Relaxed crystal structures

WB (I41/amd), relaxed in revTPSS:
{"group": "I4_1/amd", "origin": 2, "cell": {"a": 3.119, "c": 16.844}, "sites": [["W", "8e", 0, 0.25, 0.178], ["B", "8e", 0, 0.25, 0.0314]]}
